Relaxed surfaces of SrSnAs (P4/nmm)

Miller indices refer to the conventional cell with roughly a = 4.4 Å, c = 9.1 Å. A slab's termination, or an adsorbate's site, needn't be the most stable one. Unless it was free, the lattice is the bulk crystal's, which may come from another functional.

A (110) slab (10 As, 10 Sn and 10 Sr atoms), relaxed in PBEsol:
30
Lattice="6.2166 0 0 0 9.0649 0 0 0 27.8333" pbc="T T F"
As 0 3.003 7.616
As 3.108 6.062 7.616
Sr 3.108 2.986 7.747
Sr 0 6.079 7.747
Sn 0 0.478 7.911
Sn 3.108 8.587 7.911
Sr 0 2.986 10.794
As 3.108 2.987 10.797
As 0 6.078 10.797
Sr 3.108 6.079 10.794
Sn 3.108 0.42 10.863
Sn 0 8.645 10.863
Sn 0 0.444 13.917
As 0 3.002 13.917
Sr 3.108 2.983 13.917
Sr 0 6.082 13.917
As 3.108 6.063 13.917
Sn 3.108 8.621 13.917
Sn 3.108 0.42 16.971
Sr 0 2.986 17.04
As 3.108 2.987 17.036
As 0 6.078 17.036
Sr 3.108 6.079 17.04
Sn 0 8.645 16.971
Sn 0 0.478 19.923
Sn 3.108 8.587 19.923
Sr 3.108 2.986 20.086
Sr 0 6.079 20.086
As 0 3.003 20.217
As 3.108 6.062 20.217

A (001) slab (4 As, 4 Sn and 4 Sr atoms), relaxed in PBEsol:
12
Lattice="4.3958 0 0 0 4.3958 0 0 0 30.4586" pbc="T T F"
As 1.099 1.099 7.643
Sr 3.297 3.297 7.855
Sn 1.099 1.099 10.219
Sn 3.297 3.297 11.166
Sr 1.099 1.099 13.652
As 3.297 3.297 13.714
As 1.099 1.099 16.745
Sr 3.297 3.297 16.807
Sn 1.099 1.099 19.293
Sn 3.297 3.297 20.24
Sr 1.099 1.099 22.604
As 3.297 3.297 22.816

A (113) slab (10 As, 10 Sn and 10 Sr atoms), relaxed in PBEsol:
30
Lattice="6.2166 0 0 3.1083 13.0049 0 0 0 28.3641" pbc="T T F"
As 3.108 3.156 7.689
Sr 6.217 3.234 7.986
Sn 3.108 4.732 9.681
As 6.217 0.884 9.859
Sr 3.108 1.011 9.972
Sn 6.217 5.373 10.439
Sn 6.217 2.605 11.79
As 6.217 11.635 11.94
Sr 3.108 7.146 12.042
As 6.217 7.34 11.995
Sr 3.108 11.836 12.137
Sn 3.108 3.268 12.423
Sn 3.108 0.408 13.782
As 3.108 9.436 14.092
Sr 6.217 5.036 14.211
Sr 6.217 9.462 14.153
As 3.108 5.063 14.272
Sn 6.217 1.085 14.582
Sn 3.108 11.23 15.941
Sr 3.108 2.662 16.227
Sr 3.108 7.352 16.322
As 6.217 2.863 16.424
As 6.217 7.159 16.369
Sn 6.217 11.893 16.574
Sn 6.217 9.125 17.926
Sr 6.217 0.482 18.392
As 3.108 0.609 18.505
Sn 3.108 9.766 18.683
Sr 6.217 11.265 20.378
As 3.108 11.342 20.675

A (112) slab (10 As, 10 Sn and 10 Sr atoms), relaxed in PBEsol:
30
Lattice="6.2166 0 0 0 10.9918 0 0 0 29.0436" pbc="T T F"
As 3.108 4.178 7.651
Sr 0 4.308 7.926
Sn 3.108 6.113 9.294
Sn 0 6.892 9.905
As 0 2.37 10.227
Sr 3.108 2.544 10.324
As 0 9.127 11.051
Sr 3.108 8.957 11.154
Sn 0 4.435 11.773
Sn 3.108 5.205 12.258
Sr 0 0.625 12.774
As 3.108 0.606 12.761
Sr 0 7.275 13.656
As 3.108 7.303 13.712
Sn 3.108 2.718 14.236
Sn 0 3.444 14.807
As 0 9.85 15.332
Sr 3.108 9.879 15.387
Sr 3.108 5.536 16.269
As 0 5.555 16.283
Sn 0 0.956 16.785
Sn 3.108 1.727 17.271
Sr 0 8.197 17.89
As 3.108 8.027 17.993
Sr 0 3.618 18.72
As 3.108 3.792 18.817
Sn 3.108 10.261 19.139
Sn 0 0.049 19.75
Sr 3.108 1.853 21.118
As 0 1.984 21.393

A (111) slab (10 As, 10 Sn and 10 Sr atoms), relaxed in PBEsol:
30
Lattice="6.2166 0 0 3.1083 9.583 0 0 0 29.1051" pbc="T T F"
As 3.108 5.319 7.578
Sr 6.217 5.543 7.823
Sn 3.108 7.578 8.716
Sn 6.217 8.516 9.074
As 3.108 1.388 9.602
Sr 6.217 1.244 9.735
As 6.217 4.226 10.553
Sr 3.108 4.252 10.568
Sn 6.217 6.629 11.522
Sn 3.108 7.445 11.799
Sr 3.108 0.294 12.602
As 6.217 0.291 12.631
As 3.108 3.239 13.534
Sr 6.217 3.243 13.534
Sn 3.108 5.643 14.397
Sn 6.217 6.466 14.708
Sr 3.108 8.865 15.572
As 6.217 8.869 15.572
Sr 3.108 2.232 16.503
As 6.217 2.235 16.475
Sn 6.217 4.663 17.307
Sn 3.108 5.48 17.583
Sr 6.217 7.857 18.537
As 3.108 7.883 18.552
Sr 6.217 1.282 19.371
As 3.108 1.137 19.503
Sn 3.108 3.593 20.032
Sn 6.217 4.531 20.39
Sr 3.108 6.565 21.282
As 6.217 6.79 21.527

A (210) slab (24 As, 24 Sn and 24 Sr atoms), relaxed in PBEsol:
72
Lattice="9.0649 0 0 0 19.6587 0 0 0 27.1952" pbc="T T F"
As 6.069 18.387 7.55
Sr 3.039 18.456 7.725
Sn 8.559 18.471 7.84
As 2.992 1.629 8.593
As 3.012 11.388 8.576
Sr 6.077 1.586 8.71
Sn 0.511 11.486 8.818
Sr 6.043 11.461 8.756
Sn 0.454 1.568 8.906
As 6.039 4.49 9.639
As 6.08 14.279 9.636
Sr 2.965 4.445 9.768
Sr 2.999 14.22 9.767
Sn 8.574 4.392 9.888
Sn 8.604 14.216 9.966
Sn 0.414 17.164 10.498
As 3.001 17.219 10.47
Sr 6.094 17.229 10.491
As 2.999 7.352 10.688
Sr 6.067 7.296 10.833
Sn 0.487 7.311 10.964
Sr 2.975 10.308 11.547
As 6.072 10.296 11.533
Sn 8.66 10.311 11.53
Sr 2.985 0.512 11.587
As 6.067 0.52 11.579
Sn 8.623 0.533 11.664
As 2.994 13.239 12.648
Sr 6.07 13.247 12.644
As 2.976 3.438 12.656
Sr 6.062 3.439 12.655
Sn 0.409 3.468 12.708
Sn 0.433 13.218 12.802
Sn 8.641 16.294 13.39
Sr 2.993 16.241 13.49
As 6.075 16.253 13.473
Sr 2.993 6.366 13.706
As 6.075 6.354 13.722
Sn 8.641 6.314 13.806
Sn 0.433 9.389 14.393
As 2.994 9.369 14.547
Sn 0.409 19.139 14.487
As 2.976 19.17 14.539
Sr 6.062 19.168 14.54
Sr 6.07 9.36 14.551
Sn 8.623 2.416 15.532
Sr 2.985 2.437 15.608
As 6.067 2.429 15.617
Sr 2.975 12.3 15.648
As 6.072 12.312 15.662
Sn 8.66 12.296 15.666
Sn 0.487 15.296 16.232
Sr 6.067 15.312 16.362
As 2.999 15.256 16.508
Sn 0.414 5.443 16.697
As 3.001 5.389 16.725
Sr 6.094 5.378 16.704
Sn 8.604 8.392 17.229
Sn 8.574 18.216 17.307
Sr 2.999 8.388 17.428
Sr 2.965 18.162 17.427
As 6.08 8.329 17.559
As 6.039 18.117 17.556
Sn 0.454 1.381 18.29
Sn 0.511 11.122 18.377
Sr 6.043 11.146 18.44
Sr 6.077 1.363 18.485
As 2.992 1.32 18.602
As 3.012 11.22 18.62
Sn 8.559 4.137 19.356
Sr 3.039 4.152 19.471
As 6.069 4.22 19.645
